Relaxed structures: GaAs0.3125Sb0.6875/In0.0625Al0.9375As on In0.21Al0.79As(110)

Each layer is strained to the substrate's lattice, and an alloy is one quasirandom cell.

Bulk GaAs0.3125Sb0.6875, strained in its (110) plane (5 As, 16 Ga and 11 Sb atoms), relaxed in r2SCAN+rVV10:
32
Lattice="8.1374 0 0 0 11.508 0 0 0 8.643" pbc="T T T"
Ga 4.082 0.051 1.083
As 2.035 4.31 1.121
As 6.106 4.284 1.105
Ga 8.128 5.636 1.093
Sb 2.029 10.034 1.11
Sb 6.109 10.034 1.117
Ga 8.122 0.112 1.204
Ga 4.086 5.682 1.177
Ga 1.943 2.918 3.144
Sb 4.075 1.487 3.224
As 8.116 1.509 3.22
Ga 6.178 2.981 3.231
As 4.092 7.069 3.226
Sb 8.126 7.092 3.237
Ga 2.142 8.518 3.235
Ga 6.005 8.548 3.23
Ga 0.006 0.141 5.275
Ga 4.158 5.743 5.295
Ga 4.063 0.09 5.405
Sb 2.033 4.273 5.384
As 6.098 4.277 5.369
Ga 8.04 5.696 5.405
Sb 2.032 10.04 5.357
Sb 6.106 10.056 5.361
Sb 4.084 1.492 7.585
Sb 8.126 1.469 7.579
Ga 6.102 3.071 7.563
Sb 4.089 7.09 7.568
Sb 8.119 7.088 7.58
Ga 2.024 8.636 7.552
Ga 6.116 8.673 7.567
Ga 2.038 3.013 7.682

Bulk In0.0625Al0.9375As, strained in its (110) plane (In0.0625Al0.9375As), relaxed in r2SCAN+rVV10:
{"group": "Pmm2", "cell": {"a": 7.997, "b": 8.137, "c": 11.508}, "sites": [["Al", "1a", 0, 0, 0.4995], ["Al", "1b", 0, 0.5, 0.4993], ["Al", "1b", 0, 0.5, 0.9994], ["Al", "1c", 0.5, 0, 0.4997], ["Al", "1c", 0.5, 0, 0.9999], ["Al", "1d", 0.5, 0.5, 0.4992], ["Al", "1d", 0.5, 0.5, 0.9995], ["Al", "4i", 0.2516, 0.2519, 0.2515], ["Al", "4i", 0.2522, 0.2517, 0.7474], ["As", "2e", 0.2501, 0, 0.6255], ["As", "2e", 0.2617, 0, 0.133], ["As", "2f", 0.2499, 0.5, 0.1256], ["As", "2f", 0.2515, 0.5, 0.6236], ["As", "2g", 0, 0.2501, 0.3757], ["As", "2g", 0, 0.2622, 0.8681], ["As", "2h", 0.5, 0.2498, 0.8757], ["As", "2h", 0.5, 0.2513, 0.3775], ["In", "1a", 0, 0, 0.9988]]}

A superlattice of the two layers (30 Al, 42 As, 32 Ga, 2 In and 22 Sb atoms), relaxed in r2SCAN:
128
Lattice="8.1374 0 0 0 11.508 0 0 0 33.2805" pbc="T T T"
Ga 4.075 0.112 0.962
As 2.035 4.319 1.043
Ga 8.134 5.695 0.966
Sb 6.107 10.064 1.04
As 6.106 4.309 1.088
Ga 4.076 5.731 1.105
Sb 2.03 10.066 1.086
Ga 8.127 0.16 1.165
Sb 4.08 1.521 3.144
Ga 1.946 2.967 3.1
Sb 8.124 7.131 3.147
As 8.115 1.554 3.181
Ga 6.177 3.038 3.221
As 4.094 7.109 3.169
Ga 2.144 8.563 3.213
Ga 6.004 8.606 3.178
Ga 0.007 0.177 5.223
Ga 4.158 5.79 5.244
Ga 4.061 0.129 5.34
Sb 2.035 4.319 5.339
As 6.1 4.33 5.345
Ga 8.043 5.751 5.337
Sb 2.031 10.076 5.335
Sb 6.106 10.092 5.325
Sb 4.082 1.527 7.533
Sb 8.126 1.511 7.515
Ga 6.101 3.109 7.525
Sb 4.089 7.136 7.516
Sb 8.121 7.132 7.531
Ga 2.025 8.683 7.535
Ga 6.117 8.716 7.54
Ga 2.038 3.054 7.636
Ga 4.083 0.098 9.69
As 6.104 4.327 9.706
As 2.035 4.352 9.72
Ga 8.127 5.679 9.696
Sb 2.029 10.079 9.738
Sb 6.109 10.073 9.74
Ga 8.12 0.154 9.77
Ga 4.085 5.724 9.761
Ga 1.943 2.967 11.75
Sb 4.074 1.53 11.842
As 8.117 1.554 11.771
Ga 6.178 3.026 11.831
As 4.092 7.121 11.801
Sb 8.128 7.124 11.858
Ga 2.14 8.562 11.869
Ga 6.011 8.588 11.866
Ga 0.004 0.163 13.788
Ga 4.158 5.799 13.858
Ga 4.061 0.125 14.024
Sb 2.04 4.325 13.995
As 6.093 4.335 13.965
Sb 2.031 10.071 14.003
Sb 6.105 10.085 14.014
Ga 8.042 5.76 14.059
Sb 8.123 1.527 16.022
Ga 6.078 3.093 16.128
Sb 4.09 7.118 16.131
Ga 2.048 8.691 16.235
Sb 4.09 1.45 16.256
Ga 2.06 3.022 16.27
Sb 8.114 7.16 16.258
Ga 6.085 8.74 16.272
As 6.103 4.288 18.309
As 2.126 9.962 18.326
In 8.131 11.454 18.303
As 2.034 4.303 18.368
Al 4.075 5.677 18.368
Al 8.13 5.671 18.427
As 6.007 9.967 18.372
Al 4.072 11.43 18.413
Al 2.048 2.84 20.347
Al 6.089 2.834 20.312
As 4.067 7.142 20.348
Al 2.046 8.557 20.334
As 4.066 1.41 20.364
As 0.002 1.486 20.409
As 0.002 7.166 20.37
Al 6.092 8.547 20.356
As 2.044 4.302 22.328
As 6.094 4.298 22.304
Al 0 5.704 22.344
Al 4.069 5.7 22.331
As 2.034 10.038 22.316
As 6.105 10.039 22.325
Al 0 11.467 22.326
Al 4.069 11.458 22.345
As 0 1.487 24.244
As 4.069 1.412 24.33
Al 2.049 2.854 24.315
Al 6.089 2.856 24.305
As 4.07 7.131 24.32
As 0 7.157 24.329
Al 2.048 8.557 24.295
Al 6.09 8.558 24.3
As 2.034 4.282 26.328
As 6.104 4.28 26.326
Al 0 5.706 26.32
Al 4.07 5.703 26.338
As 2.135 9.952 26.306
As 6.003 9.953 26.307
Al 4.07 11.461 26.315
In 0 11.459 26.355
As 4.07 1.404 28.307
Al 2.052 2.848 28.338
Al 6.086 2.85 28.345
As 0 7.169 28.301
Al 2.05 8.565 28.319
Al 6.088 8.565 28.316
As 4.07 7.134 28.355
As 0 1.489 28.469
As 2.039 4.301 30.314
As 6.099 4.299 30.334
Al 0.001 5.69 30.269
Al 4.068 5.695 30.349
As 2.034 10.049 30.293
As 6.105 10.049 30.285
Al 4.069 11.469 30.305
Al 0.001 11.476 30.398
As 4.067 1.491 32.24
As 0.003 7.123 32.243
Al 2.026 8.527 32.227
Al 6.111 8.513 32.204
Al 2.034 2.878 32.319
Al 6.105 2.872 32.345
As 4.066 7.136 32.337
As 0.003 1.472 32.371
